Relaxed structures from a DFT study of an adlayer of Cp on Cu(111)

They can include metastable forms and reference structures, such as a clean host or a free molecule. Learned potentials proposed many of the starting structures, and made any amorphous part.

A slab (C15Cu100H15), relaxed in rev-vdW-DF2 with the first 50 atoms held:
130
Lattice="12.7551 0 0 -6.3776 11.0463 0 0 0 25" pbc="T T F"
Cu 1.275 0.736 6
Cu 3.826 0.736 6
Cu 6.378 0.736 6
Cu 8.929 0.736 6
Cu 11.48 0.736 6
Cu 0 2.946 6
Cu 2.551 2.946 6
Cu 5.102 2.946 6
Cu 7.653 2.946 6
Cu 10.204 2.946 6
Cu -1.276 5.155 6
Cu 1.275 5.155 6
Cu 3.826 5.155 6
Cu 6.378 5.155 6
Cu 8.929 5.155 6
Cu -2.551 7.364 6
Cu 0 7.364 6
Cu 2.551 7.364 6
Cu 5.102 7.364 6
Cu 7.653 7.364 6
Cu -3.827 9.573 6
Cu -1.276 9.573 6
Cu 1.275 9.573 6
Cu 3.826 9.573 6
Cu 6.378 9.573 6
Cu 0 0 8.083
Cu 2.551 0 8.083
Cu 5.102 0 8.083
Cu 7.653 0 8.083
Cu 10.204 0 8.083
Cu -1.276 2.209 8.083
Cu 1.276 2.209 8.083
Cu 3.826 2.209 8.083
Cu 6.378 2.209 8.083
Cu 8.929 2.209 8.083
Cu -2.551 4.418 8.083
Cu 0 4.418 8.083
Cu 2.551 4.418 8.083
Cu 5.102 4.418 8.083
Cu 7.653 4.418 8.083
Cu -3.827 6.628 8.083
Cu -1.276 6.628 8.083
Cu 1.275 6.628 8.083
Cu 3.826 6.628 8.083
Cu 6.378 6.628 8.083
Cu -5.102 8.837 8.083
Cu -2.551 8.837 8.083
Cu 0 8.837 8.083
Cu 2.551 8.837 8.083
Cu 5.102 8.837 8.083
Cu 2.534 1.478 10.131
Cu 5.094 1.472 10.128
Cu 7.643 1.473 10.121
Cu 1.25 3.672 10.149
Cu 3.822 3.692 10.132
Cu -2.561 5.897 10.124
Cu -0.006 5.909 10.149
Cu 2.549 5.9 10.127
Cu 3.831 8.092 10.148
Cu -5.114 10.321 10.125
Cu 2.524 10.308 10.141
Cu 5.096 10.332 10.141
Cu -0.024 1.487 10.194
Cu 10.217 1.488 10.179
Cu -1.28 3.657 10.18
Cu 6.363 3.71 10.152
Cu 8.936 3.678 10.16
Cu 5.111 5.906 10.199
Cu 7.62 5.907 10.181
Cu -3.853 8.1 10.158
Cu -1.262 8.121 10.183
Cu 1.247 8.119 10.178
Cu 6.366 8.082 10.182
Cu -2.531 10.302 10.159
Cu -0.012 10.294 10.195
Cu 8.895 0.759 12.148
Cu -1.304 5.162 12.149
Cu 3.808 9.581 12.138
Cu 1.289 0.74 12.193
Cu 3.801 0.764 12.192
Cu 6.351 0.776 12.178
Cu 2.563 2.95 12.19
Cu 5.069 2.931 12.19
Cu 7.62 2.936 12.168
Cu 3.792 5.142 12.189
Cu 1.29 5.156 12.163
Cu 8.919 5.169 12.16
Cu -2.566 7.368 12.156
Cu 2.53 7.359 12.167
Cu -3.846 9.613 12.167
Cu 6.38 9.592 12.152
Cu 11.457 0.695 12.29
Cu 0.037 2.987 12.289
Cu 10.152 2.971 12.319
Cu 6.361 5.101 12.293
Cu -0.019 7.312 12.287
Cu 5.048 7.399 12.303
Cu 7.671 7.402 12.312
Cu -1.325 9.608 12.326
Cu 1.298 9.615 12.287
C 11.181 1.022 14.485
C -0.255 1.559 14.499
C 10.26 2.131 14.511
C -0.341 2.982 14.483
C -1.738 3.329 14.513
C 6.528 5.438 14.484
C 5.276 6.126 14.506
C 7.565 6.433 14.51
C 5.527 7.527 14.498
C -0.231 7.612 14.483
C 6.955 7.714 14.508
C 1.061 8.215 14.501
C -1.204 8.674 14.507
C 0.903 9.631 14.484
C -0.51 9.911 14.507
H 0.663 0.985 14.637
H 2.003 7.682 14.639
H 9.192 2.054 14.709
H 0.477 3.659 14.727
H -2.133 4.327 14.701
H 6.665 4.386 14.731
H 4.303 5.654 14.651
H 8.621 6.233 14.687
H -0.438 6.571 14.729
H 4.797 8.301 14.735
H -2.269 8.546 14.699
H 7.459 8.66 14.706
H 1.681 10.353 14.73
H -0.952 10.887 14.703
H 4.543 11.038 14.726

A slab (C15Cu100H15), relaxed in rev-vdW-DF2 with the first 50 atoms held:
130
Lattice="12.7551 0 0 -6.3776 11.0463 0 0 0 25" pbc="T T F"
Cu 1.275 0.736 6
Cu 3.826 0.736 6
Cu 6.378 0.736 6
Cu 8.929 0.736 6
Cu 11.48 0.736 6
Cu 0 2.946 6
Cu 2.551 2.946 6
Cu 5.102 2.946 6
Cu 7.653 2.946 6
Cu 10.204 2.946 6
Cu -1.276 5.155 6
Cu 1.275 5.155 6
Cu 3.826 5.155 6
Cu 6.378 5.155 6
Cu 8.929 5.155 6
Cu -2.551 7.364 6
Cu 0 7.364 6
Cu 2.551 7.364 6
Cu 5.102 7.364 6
Cu 7.653 7.364 6
Cu -3.827 9.573 6
Cu -1.276 9.573 6
Cu 1.275 9.573 6
Cu 3.826 9.573 6
Cu 6.378 9.573 6
Cu 0 0 8.083
Cu 2.551 0 8.083
Cu 5.102 0 8.083
Cu 7.653 0 8.083
Cu 10.204 0 8.083
Cu -1.276 2.209 8.083
Cu 1.276 2.209 8.083
Cu 3.826 2.209 8.083
Cu 6.378 2.209 8.083
Cu 8.929 2.209 8.083
Cu -2.551 4.418 8.083
Cu 0 4.418 8.083
Cu 2.551 4.418 8.083
Cu 5.102 4.418 8.083
Cu 7.653 4.418 8.083
Cu -3.827 6.628 8.083
Cu -1.276 6.628 8.083
Cu 1.275 6.628 8.083
Cu 3.826 6.628 8.083
Cu 6.378 6.628 8.083
Cu -5.102 8.837 8.083
Cu -2.551 8.837 8.083
Cu 0 8.837 8.083
Cu 2.551 8.837 8.083
Cu 5.102 8.837 8.083
Cu 3.823 3.685 10.119
Cu 6.366 3.699 10.127
Cu 8.939 3.667 10.147
Cu -2.552 5.882 10.12
Cu -0.012 5.886 10.131
Cu 2.54 5.893 10.125
Cu 7.641 5.914 10.148
Cu -1.282 8.124 10.148
Cu 1.26 8.115 10.129
Cu 3.833 8.091 10.149
Cu -5.128 10.307 10.148
Cu 2.544 10.315 10.129
Cu -0.032 1.491 10.175
Cu 2.559 1.467 10.154
Cu 5.093 1.459 10.189
Cu 7.625 1.469 10.155
Cu 10.21 1.488 10.179
Cu -1.287 3.659 10.203
Cu 1.245 3.674 10.152
Cu 5.092 5.916 10.16
Cu -3.848 8.094 10.152
Cu 6.363 8.093 10.225
Cu -2.54 10.324 10.181
Cu -0.028 10.327 10.194
Cu 5.108 10.32 10.188
Cu 1.261 0.754 12.147
Cu -3.836 9.578 12.145
Cu 8.902 0.728 12.157
Cu 2.555 2.979 12.164
Cu 5.086 2.994 12.171
Cu 7.619 2.982 12.161
Cu 3.78 5.146 12.178
Cu -1.282 5.181 12.184
Cu 1.273 5.183 12.185
Cu 6.362 5.161 12.187
Cu 8.925 5.157 12.152
Cu -2.545 7.33 12.16
Cu -0.002 7.343 12.188
Cu 2.495 7.357 12.185
Cu 1.274 9.56 12.189
Cu 3.774 9.563 12.167
Cu 11.447 0.718 12.283
Cu 3.783 0.775 12.309
Cu 6.388 0.776 12.303
Cu 0.043 2.994 12.296
Cu 10.142 2.973 12.32
Cu 5.006 7.336 12.296
Cu 7.695 7.343 12.308
Cu -1.289 9.504 12.282
Cu 6.387 9.568 12.289
C 5.838 0.884 14.498
C 4.399 0.975 14.497
C 11.303 1.15 14.458
C -0.181 1.806 14.494
C 10.292 2.176 14.493
C -0.393 3.212 14.495
C -1.815 3.437 14.512
C 6.784 6.684 14.515
C 5.382 6.991 14.503
C 7.509 7.904 14.486
C 5.249 8.407 14.494
C 6.556 8.989 14.454
C -1.395 9.779 14.473
C -0.193 10.553 14.509
C -2.497 10.7 14.494
H 0.786 1.322 14.64
H 4.313 8.946 14.642
H 11.125 0.112 14.734
H 6.508 1.71 14.732
H 3.836 1.882 14.716
H 9.235 2.002 14.692
H 0.359 3.967 14.717
H -2.292 4.397 14.701
H 7.21 5.696 14.689
H 4.582 6.282 14.707
H -4.187 8.008 14.715
H -1.458 8.719 14.718
H 6.786 10.014 14.744
H 0.809 10.149 14.657
H -3.539 10.428 14.662

A slab (C15Cu100H15), relaxed in rev-vdW-DF2 with the first 50 atoms held:
130
Lattice="12.7551 0 0 -6.3776 11.0463 0 0 0 25" pbc="T T F"
Cu 1.275 0.736 6
Cu 3.826 0.736 6
Cu 6.378 0.736 6
Cu 8.929 0.736 6
Cu 11.48 0.736 6
Cu 0 2.946 6
Cu 2.551 2.946 6
Cu 5.102 2.946 6
Cu 7.653 2.946 6
Cu 10.204 2.946 6
Cu -1.276 5.155 6
Cu 1.275 5.155 6
Cu 3.826 5.155 6
Cu 6.378 5.155 6
Cu 8.929 5.155 6
Cu -2.551 7.364 6
Cu 0 7.364 6
Cu 2.551 7.364 6
Cu 5.102 7.364 6
Cu 7.653 7.364 6
Cu -3.827 9.573 6
Cu -1.276 9.573 6
Cu 1.275 9.573 6
Cu 3.826 9.573 6
Cu 6.378 9.573 6
Cu 0 0 8.083
Cu 2.551 0 8.083
Cu 5.102 0 8.083
Cu 7.653 0 8.083
Cu 10.204 0 8.083
Cu -1.276 2.209 8.083
Cu 1.276 2.209 8.083
Cu 3.826 2.209 8.083
Cu 6.378 2.209 8.083
Cu 8.929 2.209 8.083
Cu -2.551 4.418 8.083
Cu 0 4.418 8.083
Cu 2.551 4.418 8.083
Cu 5.102 4.418 8.083
Cu 7.653 4.418 8.083
Cu -3.827 6.628 8.083
Cu -1.276 6.628 8.083
Cu 1.275 6.628 8.083
Cu 3.826 6.628 8.083
Cu 6.378 6.628 8.083
Cu -5.102 8.837 8.083
Cu -2.551 8.837 8.083
Cu 0 8.837 8.083
Cu 2.551 8.837 8.083
Cu 5.102 8.837 8.083
Cu 2.535 1.48 10.128
Cu 5.097 1.471 10.13
Cu 7.643 1.472 10.127
Cu 3.821 3.691 10.132
Cu -2.56 5.897 10.122
Cu 2.548 5.897 10.125
Cu 3.83 8.092 10.146
Cu -5.115 10.321 10.123
Cu 2.526 10.312 10.144
Cu 5.094 10.331 10.14
Cu -0.024 1.49 10.191
Cu 10.216 1.488 10.181
Cu -1.28 3.658 10.18
Cu 1.245 3.672 10.156
Cu 6.361 3.71 10.151
Cu 8.931 3.68 10.154
Cu -0.005 5.915 10.154
Cu 5.109 5.906 10.199
Cu 7.618 5.908 10.181
Cu -3.852 8.1 10.157
Cu -1.261 8.122 10.183
Cu 1.248 8.12 10.176
Cu 6.366 8.082 10.183
Cu -2.534 10.304 10.154
Cu -0.011 10.296 10.197
Cu -1.296 5.166 12.147
Cu 3.81 9.579 12.139
Cu 1.293 0.742 12.182
Cu 3.8 0.769 12.189
Cu 6.352 0.773 12.187
Cu 8.9 0.761 12.16
Cu 5.067 2.931 12.19
Cu 7.615 2.936 12.166
Cu 2.557 2.952 12.191
Cu 3.791 5.139 12.19
Cu 1.286 5.154 12.166
Cu 8.92 5.173 12.156
Cu -2.563 7.366 12.153
Cu 2.532 7.352 12.158
Cu -3.848 9.613 12.165
Cu 6.382 9.593 12.153
Cu 11.468 0.692 12.283
Cu 0.023 2.978 12.313
Cu 10.143 2.984 12.3
Cu 6.361 5.103 12.293
Cu -0.016 7.328 12.306
Cu 5.048 7.397 12.301
Cu 7.674 7.402 12.313
Cu -1.337 9.61 12.309
Cu 1.307 9.607 12.283
C 11.59 1.01 14.469
C 10.343 1.713 14.495
C -0.117 1.994 14.504
C 10.61 3.11 14.499
C -0.714 3.28 14.511
C 6.571 5.445 14.483
C 5.298 6.093 14.503
C 7.577 6.472 14.509
C 5.505 7.502 14.496
C 6.927 7.733 14.51
C -0.609 7.767 14.507
C 0.801 7.928 14.506
C -1.208 9.078 14.498
C 1.095 9.334 14.473
C -0.155 10.033 14.497
H 6.103 0.06 14.647
H 9.362 1.259 14.641
H 4.341 5.591 14.647
H 0.937 1.782 14.679
H 9.886 3.887 14.739
H -0.194 4.216 14.714
H 6.741 4.397 14.729
H 8.639 6.309 14.692
H -1.141 6.84 14.716
H 1.531 7.136 14.675
H 4.749 8.249 14.736
H 7.403 8.693 14.704
H -2.25 9.292 14.732
H 2.06 9.77 14.728
H 5.342 11.005 14.725

A slab (C15Cu100H15), relaxed in rev-vdW-DF2 with the first 50 atoms held:
130
Lattice="12.7551 0 0 -6.3776 11.0463 0 0 0 25" pbc="T T F"
Cu 1.275 0.736 6
Cu 3.826 0.736 6
Cu 6.378 0.736 6
Cu 8.929 0.736 6
Cu 11.48 0.736 6
Cu 0 2.946 6
Cu 2.551 2.946 6
Cu 5.102 2.946 6
Cu 7.653 2.946 6
Cu 10.204 2.946 6
Cu -1.276 5.155 6
Cu 1.275 5.155 6
Cu 3.826 5.155 6
Cu 6.378 5.155 6
Cu 8.929 5.155 6
Cu -2.551 7.364 6
Cu 0 7.364 6
Cu 2.551 7.364 6
Cu 5.102 7.364 6
Cu 7.653 7.364 6
Cu -3.827 9.573 6
Cu -1.276 9.573 6
Cu 1.275 9.573 6
Cu 3.826 9.573 6
Cu 6.378 9.573 6
Cu 0 0 8.083
Cu 2.551 0 8.083
Cu 5.102 0 8.083
Cu 7.653 0 8.083
Cu 10.204 0 8.083
Cu -1.276 2.209 8.083
Cu 1.276 2.209 8.083
Cu 3.826 2.209 8.083
Cu 6.378 2.209 8.083
Cu 8.929 2.209 8.083
Cu -2.551 4.418 8.083
Cu 0 4.418 8.083
Cu 2.551 4.418 8.083
Cu 5.102 4.418 8.083
Cu 7.653 4.418 8.083
Cu -3.827 6.628 8.083
Cu -1.276 6.628 8.083
Cu 1.275 6.628 8.083
Cu 3.826 6.628 8.083
Cu 6.378 6.628 8.083
Cu -5.102 8.837 8.083
Cu -2.551 8.837 8.083
Cu 0 8.837 8.083
Cu 2.551 8.837 8.083
Cu 5.102 8.837 8.083
Cu 2.534 1.478 10.13
Cu 5.095 1.473 10.129
Cu 7.642 1.474 10.122
Cu 3.821 3.691 10.131
Cu -2.561 5.897 10.121
Cu 2.549 5.899 10.126
Cu 3.829 8.093 10.146
Cu -5.115 10.321 10.126
Cu 2.525 10.31 10.141
Cu 5.096 10.331 10.142
Cu -0.024 1.488 10.194
Cu 10.217 1.488 10.179
Cu -1.28 3.657 10.18
Cu 1.249 3.672 10.151
Cu 6.362 3.712 10.155
Cu 8.935 3.677 10.158
Cu -0.005 5.911 10.151
Cu 5.111 5.905 10.199
Cu 7.618 5.908 10.181
Cu -3.852 8.101 10.156
Cu -1.261 8.122 10.183
Cu 1.248 8.119 10.178
Cu 6.367 8.083 10.182
Cu -2.531 10.303 10.158
Cu -0.012 10.296 10.196
Cu -1.302 5.164 12.146
Cu 3.808 9.58 12.139
Cu 1.289 0.742 12.192
Cu 3.801 0.767 12.191
Cu 6.35 0.777 12.181
Cu 8.895 0.761 12.15
Cu 5.069 2.932 12.19
Cu 7.617 2.937 12.167
Cu 2.561 2.95 12.19
Cu 3.792 5.139 12.188
Cu 1.289 5.155 12.163
Cu 8.919 5.169 12.155
Cu -2.564 7.368 12.152
Cu 2.531 7.355 12.166
Cu -3.845 9.615 12.166
Cu 6.382 9.592 12.156
Cu 11.458 0.692 12.285
Cu 0.032 2.986 12.296
Cu 10.151 2.973 12.317
Cu 6.361 5.107 12.303
Cu -0.018 7.317 12.295
Cu 5.045 7.399 12.293
Cu 7.677 7.402 12.31
Cu -1.328 9.608 12.323
Cu 1.301 9.614 12.282
C 11.283 1.006 14.476
C -0.205 1.664 14.5
C 10.267 2.025 14.507
C -0.424 3.071 14.492
C -1.848 3.29 14.513
C 6.76 5.479 14.495
C 5.412 5.935 14.505
C 7.614 6.641 14.503
C 5.414 7.364 14.484
C -0.39 7.649 14.494
C 6.785 7.793 14.502
C 0.963 8.088 14.501
C -1.23 8.82 14.506
C 0.978 9.518 14.472
C -0.39 9.963 14.502
H 0.76 1.176 14.64
H 1.834 7.447 14.645
H 9.206 1.85 14.689
H 0.329 3.822 14.729
H -2.332 4.244 14.716
H 7.082 4.465 14.73
H 4.534 5.305 14.653
H -0.724 6.639 14.729
H 8.683 6.629 14.712
H 4.563 7.996 14.736
H -2.299 8.825 14.717
H 7.121 8.816 14.673
H 1.837 10.138 14.729
H -0.711 10.989 14.678
H 4.742 11.003 14.724

A slab (C20Cu100H20), relaxed in rev-vdW-DF2 with the first 50 atoms held:
140
Lattice="12.7551 0 0 -6.3776 11.0463 0 0 0 25" pbc="T T F"
Cu 1.275 0.736 6
Cu 3.826 0.736 6
Cu 6.378 0.736 6
Cu 8.929 0.736 6
Cu 11.48 0.736 6
Cu 0 2.946 6
Cu 2.551 2.946 6
Cu 5.102 2.946 6
Cu 7.653 2.946 6
Cu 10.204 2.946 6
Cu -1.276 5.155 6
Cu 1.275 5.155 6
Cu 3.826 5.155 6
Cu 6.378 5.155 6
Cu 8.929 5.155 6
Cu -2.551 7.364 6
Cu 0 7.364 6
Cu 2.551 7.364 6
Cu 5.102 7.364 6
Cu 7.653 7.364 6
Cu -3.827 9.573 6
Cu -1.276 9.573 6
Cu 1.275 9.573 6
Cu 3.826 9.573 6
Cu 6.378 9.573 6
Cu 0 0 8.083
Cu 2.551 0 8.083
Cu 5.102 0 8.083
Cu 7.653 0 8.083
Cu 10.204 0 8.083
Cu -1.276 2.209 8.083
Cu 1.276 2.209 8.083
Cu 3.826 2.209 8.083
Cu 6.378 2.209 8.083
Cu 8.929 2.209 8.083
Cu -2.551 4.418 8.083
Cu 0 4.418 8.083
Cu 2.551 4.418 8.083
Cu 5.102 4.418 8.083
Cu 7.653 4.418 8.083
Cu -3.827 6.628 8.083
Cu -1.276 6.628 8.083
Cu 1.275 6.628 8.083
Cu 3.826 6.628 8.083
Cu 6.378 6.628 8.083
Cu -5.102 8.837 8.083
Cu -2.551 8.837 8.083
Cu 0 8.837 8.083
Cu 2.551 8.837 8.083
Cu 5.102 8.837 8.083
Cu 7.643 1.48 10.121
Cu 6.354 3.68 10.126
Cu 8.945 3.689 10.141
Cu -2.559 5.916 10.142
Cu -0.006 5.912 10.136
Cu 2.546 5.909 10.141
Cu 5.09 5.891 10.109
Cu 7.646 5.916 10.126
Cu 3.8 8.099 10.134
Cu 6.384 8.101 10.131
Cu -0.002 10.31 10.144
Cu 2.532 10.312 10.146
Cu -0.023 1.487 10.175
Cu 2.553 1.486 10.177
Cu 5.068 1.491 10.18
Cu 10.221 1.492 10.184
Cu -1.282 3.665 10.171
Cu 1.268 3.665 10.181
Cu 3.817 3.665 10.168
Cu -3.839 8.106 10.216
Cu -1.283 8.087 10.177
Cu 1.272 8.111 10.224
Cu -5.093 10.308 10.151
Cu -2.574 10.323 10.179
Cu 5.092 10.326 10.151
Cu 1.25 0.737 12.144
Cu 7.645 2.975 12.137
Cu -1.287 5.176 12.135
Cu 1.268 5.171 12.139
Cu 3.835 5.173 12.146
Cu 6.359 5.17 12.129
Cu 8.892 5.176 12.145
Cu 5.081 7.355 12.135
Cu -1.275 9.584 12.142
Cu 6.369 0.772 12.164
Cu 8.901 0.774 12.153
Cu 3.807 9.56 12.152
Cu 6.357 9.56 12.157
Cu 3.812 0.735 12.292
Cu 11.452 0.687 12.284
Cu -0.01 2.98 12.286
Cu 2.554 2.97 12.284
Cu 5.158 3.011 12.279
Cu 10.144 3 12.305
Cu 2.584 7.339 12.306
Cu 7.567 7.33 12.277
Cu -2.563 7.357 12.293
Cu -0.002 7.351 12.294
Cu -3.844 9.586 12.297
Cu 1.266 9.649 12.287
C 11.224 0.998 14.499
C 3.411 1.363 14.527
C -0.307 1.733 14.521
C 10.151 1.952 14.517
C 5.402 2.529 14.518
C 3.1 2.765 14.47
C -0.61 3.122 14.499
C 10.711 3.255 14.508
C 4.342 3.475 14.483
C 8.463 6.794 14.483
C 0.685 7.234 14.526
C 2.123 7.153 14.512
C -3.053 7.511 14.482
C 7.397 7.734 14.508
C 2.633 8.478 14.512
C 0.331 8.609 14.548
C -3.373 8.911 14.542
C 1.526 9.39 14.508
C 4.822 1.22 14.557
H 4.457 4.551 14.614
H 8.351 5.717 14.61
C -4.784 9.046 14.557
H 5.373 0.299 14.738
H 2.694 0.575 14.745
H 0.68 1.304 14.672
H 9.1 1.716 14.678
H 6.452 2.76 14.693
H 2.14 3.202 14.743
H 0.084 3.929 14.729
H 10.173 4.178 14.718
H 2.698 6.254 14.73
H 6.349 7.497 14.689
H 3.678 8.751 14.66
H -0.671 9.001 14.705
H -5.342 9.963 14.743
H 1.591 10.452 14.741
H 4.745 10.988 14.744
H 0.022 6.401 14.758
H -2.093 7.078 14.757
H -2.662 9.703 14.757

A slab (C20Cu100H20), relaxed in rev-vdW-DF2 with the first 50 atoms held:
140
Lattice="12.7551 0 0 -6.3776 11.0463 0 0 0 25" pbc="T T F"
Cu 1.275 0.736 6
Cu 3.826 0.736 6
Cu 6.378 0.736 6
Cu 8.929 0.736 6
Cu 11.48 0.736 6
Cu 0 2.946 6
Cu 2.551 2.946 6
Cu 5.102 2.946 6
Cu 7.653 2.946 6
Cu 10.204 2.946 6
Cu -1.276 5.155 6
Cu 1.275 5.155 6
Cu 3.826 5.155 6
Cu 6.378 5.155 6
Cu 8.929 5.155 6
Cu -2.551 7.364 6
Cu 0 7.364 6
Cu 2.551 7.364 6
Cu 5.102 7.364 6
Cu 7.653 7.364 6
Cu -3.827 9.573 6
Cu -1.276 9.573 6
Cu 1.275 9.573 6
Cu 3.826 9.573 6
Cu 6.378 9.573 6
Cu 0 0 8.083
Cu 2.551 0 8.083
Cu 5.102 0 8.083
Cu 7.653 0 8.083
Cu 10.204 0 8.083
Cu -1.276 2.209 8.083
Cu 1.276 2.209 8.083
Cu 3.826 2.209 8.083
Cu 6.378 2.209 8.083
Cu 8.929 2.209 8.083
Cu -2.551 4.418 8.083
Cu 0 4.418 8.083
Cu 2.551 4.418 8.083
Cu 5.102 4.418 8.083
Cu 7.653 4.418 8.083
Cu -3.827 6.628 8.083
Cu -1.276 6.628 8.083
Cu 1.275 6.628 8.083
Cu 3.826 6.628 8.083
Cu 6.378 6.628 8.083
Cu -5.102 8.837 8.083
Cu -2.551 8.837 8.083
Cu 0 8.837 8.083
Cu 2.551 8.837 8.083
Cu 5.102 8.837 8.083
Cu -0.011 1.493 10.135
Cu 2.54 1.492 10.142
Cu 10.188 1.478 10.111
Cu -1.263 3.686 10.128
Cu 8.907 3.681 10.125
Cu -2.544 5.915 10.144
Cu 0.004 5.898 10.148
Cu 2.528 5.897 10.145
Cu 5.09 5.901 10.146
Cu 7.641 5.893 10.12
Cu 1.268 8.115 10.122
Cu 2.551 10.316 10.14
Cu 5.102 1.486 10.175
Cu 7.623 1.492 10.163
Cu 1.264 3.692 10.223
Cu 3.815 3.66 10.18
Cu 6.367 3.658 10.181
Cu -3.82 8.114 10.18
Cu -1.309 8.124 10.174
Cu 3.844 8.116 10.192
Cu 6.355 8.106 10.173
Cu -5.118 10.289 10.181
Cu -2.567 10.297 10.176
Cu -0.039 10.341 10.169
Cu 5.089 10.296 10.157
Cu 1.24 0.742 12.146
Cu 3.788 0.749 12.141
Cu 8.922 0.771 12.148
Cu 11.442 0.757 12.135
Cu 10.206 2.955 12.131
Cu 3.794 5.161 12.134
Cu 8.933 5.163 12.14
Cu 7.636 7.334 12.146
Cu 1.253 9.604 12.137
Cu -1.282 5.142 12.155
Cu 6.379 5.142 12.164
Cu -0.004 7.4 12.151
Cu 2.532 7.412 12.18
Cu 6.378 0.776 12.276
Cu -0.063 2.916 12.286
Cu 2.521 2.941 12.309
Cu 5.07 2.962 12.297
Cu 7.73 2.996 12.277
Cu 1.263 5.228 12.285
Cu -2.563 7.312 12.297
Cu 5.096 7.301 12.301
Cu -3.88 9.58 12.293
Cu -1.265 9.612 12.28
Cu 3.756 9.639 12.289
Cu 6.314 9.589 12.263
C 6.473 1.36 14.461
C 7.736 2.033 14.477
C 5.45 2.369 14.533
C 1.708 2.652 14.547
C 0.275 2.774 14.503
C 7.5 3.433 14.515
C -0.041 4.16 14.5
C 1.181 4.905 14.496
C 4.461 7.421 14.534
C -1.752 7.694 14.505
C -3.167 7.767 14.507
C 5.743 8.04 14.524
C 3.472 8.455 14.536
C -1.233 9.033 14.487
C -3.545 9.154 14.482
C 5.555 9.456 14.481
C 4.141 9.708 14.5
C -2.343 9.925 14.495
H 8.706 1.554 14.603
C 6.083 3.637 14.564
C 2.258 3.958 14.553
H -1.044 4.569 14.625
H 6.339 0.317 14.741
H -0.429 1.97 14.714
H 3.3 4.21 14.736
H 8.254 4.199 14.686
H 5.598 4.595 14.743
H 1.271 5.962 14.747
H 4.261 6.372 14.737
H -1.161 6.8 14.691
H -3.839 6.931 14.697
H 6.69 7.529 14.686
H 2.404 8.314 14.701
H -0.198 9.291 14.701
H 6.308 10.21 14.712
H 3.686 10.674 14.714
H -2.297 11 14.652
H 2.24 1.724 14.753
H 4.404 2.181 14.762
H -4.524 9.535 14.762

A slab (C20Cu100H20), relaxed in rev-vdW-DF2 with the first 50 atoms held:
140
Lattice="12.7551 0 0 -6.3776 11.0463 0 0 0 25" pbc="T T F"
Cu 1.275 0.736 6
Cu 3.826 0.736 6
Cu 6.378 0.736 6
Cu 8.929 0.736 6
Cu 11.48 0.736 6
Cu 0 2.946 6
Cu 2.551 2.946 6
Cu 5.102 2.946 6
Cu 7.653 2.946 6
Cu 10.204 2.946 6
Cu -1.276 5.155 6
Cu 1.275 5.155 6
Cu 3.826 5.155 6
Cu 6.378 5.155 6
Cu 8.929 5.155 6
Cu -2.551 7.364 6
Cu 0 7.364 6
Cu 2.551 7.364 6
Cu 5.102 7.364 6
Cu 7.653 7.364 6
Cu -3.827 9.573 6
Cu -1.276 9.573 6
Cu 1.275 9.573 6
Cu 3.826 9.573 6
Cu 6.378 9.573 6
Cu 0 0 8.083
Cu 2.551 0 8.083
Cu 5.102 0 8.083
Cu 7.653 0 8.083
Cu 10.204 0 8.083
Cu -1.276 2.209 8.083
Cu 1.276 2.209 8.083
Cu 3.826 2.209 8.083
Cu 6.378 2.209 8.083
Cu 8.929 2.209 8.083
Cu -2.551 4.418 8.083
Cu 0 4.418 8.083
Cu 2.551 4.418 8.083
Cu 5.102 4.418 8.083
Cu 7.653 4.418 8.083
Cu -3.827 6.628 8.083
Cu -1.276 6.628 8.083
Cu 1.275 6.628 8.083
Cu 3.826 6.628 8.083
Cu 6.378 6.628 8.083
Cu -5.102 8.837 8.083
Cu -2.551 8.837 8.083
Cu 0 8.837 8.083
Cu 2.551 8.837 8.083
Cu 5.102 8.837 8.083
Cu 0.001 1.471 10.137
Cu 5.084 1.467 10.149
Cu 1.27 3.681 10.146
Cu 3.796 3.674 10.134
Cu 6.374 3.683 10.149
Cu 2.524 5.895 10.111
Cu 5.087 5.914 10.133
Cu 7.645 5.914 10.149
Cu 1.243 8.099 10.124
Cu 3.827 8.097 10.124
Cu -2.567 10.324 10.141
Cu -0.009 10.317 10.12
Cu 2.549 10.333 10.139
Cu 5.103 10.301 10.143
Cu 2.543 1.475 10.224
Cu 7.666 1.494 10.184
Cu 10.178 1.486 10.16
Cu -1.311 3.697 10.18
Cu 8.914 3.668 10.18
Cu -2.549 5.904 10.18
Cu -0.036 5.905 10.171
Cu -3.838 8.088 10.187
Cu -1.292 8.079 10.178
Cu 6.362 8.097 10.216
Cu -5.134 10.321 10.171
Cu 11.466 0.73 12.136
Cu -0.019 2.95 12.143
Cu 5.056 2.972 12.147
Cu 3.777 5.164 12.138
Cu 8.899 5.162 12.143
Cu 2.52 7.367 12.127
Cu -3.84 9.598 12.143
Cu 1.268 9.578 12.138
Cu 3.799 9.557 12.147
Cu 6.378 0.725 12.163
Cu 1.263 5.178 12.157
Cu 6.33 5.181 12.156
Cu -1.271 9.585 12.152
Cu 3.865 0.724 12.294
Cu 8.923 0.679 12.288
Cu 1.232 0.751 12.289
Cu 10.188 2.929 12.28
Cu 2.519 3.005 12.301
Cu 7.566 2.987 12.291
Cu -1.287 5.148 12.281
Cu 4.995 7.331 12.279
Cu -2.572 7.386 12.305
Cu 0.048 7.412 12.279
Cu 7.637 7.367 12.304
Cu 6.339 9.574 12.286
C 2.455 0.362 14.52
C 3.706 1.05 14.508
C 9.307 1.005 14.498
C 7.9 1.2 14.52
C 1.406 1.325 14.499
C 9.932 2.301 14.491
C 3.423 2.455 14.523
C 2.015 2.63 14.51
C 7.637 2.607 14.515
C 8.896 3.278 14.52
C -1.197 5.628 14.47
C 0.046 6.338 14.485
C -2.246 6.611 14.538
C 5.243 6.93 14.511
C -0.228 7.731 14.51
C 7.267 8.039 14.543
C 4.975 8.325 14.479
C 6.224 9.027 14.469
H 1.033 5.89 14.609
C 6.665 6.756 14.566
C -1.653 7.896 14.556
H 3.992 8.778 14.606
H 9.819 0.069 14.711
H 7.158 0.416 14.669
H 0.361 1.133 14.738
H 10.981 2.478 14.725
H 6.677 3.066 14.745
H 4.156 3.246 14.681
H 1.49 3.559 14.724
H 9.04 4.344 14.677
H -1.308 4.582 14.749
H 7.169 5.809 14.75
H 4.505 6.148 14.684
H -3.29 6.395 14.749
H 0.503 8.517 14.694
H -2.164 8.84 14.741
H -4.05 10.34 14.675
H 4.669 0.603 14.752
H -4.446 8.25 14.769
H 6.337 10.072 14.753
